Relaxed structures: Fd-3m Gd2Sn2O7(110) on F-43m CdS(110)

1 cell of Gd2Sn2O7(110) on 3 of CdS(110), with [1-10] along [1-1-2]; the film is strained by −2.6% and −2.6% in the plane and +2.1% along its normal. The learned potential PET-MAD placed the film on the substrate, for up to three pairs of terminations. DFT then relaxed up to 6 Å on each side of the interface, with the rest of the substrate held and the rest of the film rigid, and the same atoms of each slab alone.

The strained slab of Fd-3m Gd2Sn2O7(110) alone (20 Gd, 70 O and 20 Sn atoms), relaxed in r2SCAN+rVV10:
110
Lattice="4.1451 5.862 0 -8.2902 5.862 0 0 0 33.6" pbc="T T F"
O -3.921 5.667 7.203
O -1.984 8.407 7.203
Gd -3.876 3.293 7.463
Sn -2.042 6.393 7.486
O -1.686 4.369 7.662
O -0.014 6.733 7.662
O -2.155 2.077 8.655
O 0.966 4.266 9.148
Sn -0.834 3.441 9.235
O -7.17 5.623 9.207
Sn 1.144 6.238 9.235
O -4.737 3.902 9.309
Gd -4.963 6.242 9.251
O -4.888 8.406 9.311
Gd -2.873 9.198 9.25
O -2.556 6.757 9.37
O 0.045 2.386 10.732
O 2.431 5.761 10.732
O -1.775 4.229 10.829
O 0.088 6.863 10.83
Sn 0.248 0.378 10.975
Gd 2.316 3.311 11.022
Sn -1.861 6.266 11.189
Gd -4.048 3.416 11.331
O -3.796 5.764 11.489
O -6.174 6.803 11.457
O -2.033 8.257 11.488
O -3.806 10.152 11.455
O -0.489 0.899 12.962
Gd -0.792 3.288 13.011
O 1.282 4.043 12.987
O -1.129 5.748 13.012
Gd 1.303 6.25 13.009
Sn -5.005 6.305 13.035
O -4.701 8.273 13.046
Sn -2.947 9.216 13.034
O -2.912 2.612 13.063
O -5.306 4.304 13.059
O -3.809 5.761 14.616
O -6.166 6.794 14.616
O -2.042 8.269 14.616
O -3.786 10.149 14.615
Sn 0.194 0.416 14.903
Gd -3.951 3.345 14.901
Gd 2.267 3.348 14.904
Sn -1.879 6.277 14.9
O 0.031 2.407 15.189
O -1.714 4.286 15.187
O 2.41 5.764 15.189
O 0.051 6.793 15.187
O -2.625 2.412 16.786
Sn -0.842 3.346 16.785
O -4.963 4.063 16.786
O 0.943 4.281 16.784
O -7.381 5.763 16.785
Gd -4.987 6.275 16.785
Sn 1.23 6.278 16.785
O -2.593 6.791 16.785
O -5.01 8.491 16.785
Gd -2.914 9.206 16.785
O 0.03 2.407 18.382
O -1.713 4.287 18.381
O 2.409 5.761 18.382
O 0.051 6.794 18.382
Sn 0.194 0.415 18.667
Gd -3.951 3.348 18.67
Gd 2.267 3.345 18.667
Sn -1.878 6.278 18.669
O -3.808 5.764 18.956
O -6.166 6.793 18.953
O -2.042 8.269 18.955
O -3.787 10.148 18.953
O -0.52 0.929 20.551
O -2.937 2.629 20.551
Gd -0.842 3.344 20.551
O 1.254 4.063 20.552
O -5.275 4.281 20.55
O -1.163 5.763 20.551
Sn -4.988 6.277 20.552
Gd 1.23 6.275 20.551
O -4.697 8.274 20.552
Sn -2.915 9.208 20.551
O -3.8 5.747 22.097
O -6.185 6.801 22.097
O -2.019 8.264 22.098
O -3.807 10.165 22.098
Gd -4.044 3.412 22.273
Sn -1.874 6.273 22.401
Gd 2.315 3.314 22.492
Sn 0.222 0.397 22.557
O -1.777 4.242 22.729
O 0.075 6.858 22.724
O 0.043 2.409 22.808
O 2.41 5.759 22.804
O -4.798 3.944 24.222
O -2.607 6.792 24.191
O -4.896 8.411 24.174
Sn -0.828 3.451 24.331
O -7.189 5.638 24.336
Sn 1.136 6.233 24.329
Gd -5 6.27 24.276
Gd -2.913 9.226 24.28
O 0.985 4.256 24.441
O -2.217 2.121 24.831
O -1.717 4.381 25.897
O -0.038 6.758 25.896
Gd -3.936 3.339 26.04
Sn -2.071 6.416 26.066
O -3.955 5.677 26.334
O -2.004 8.439 26.336
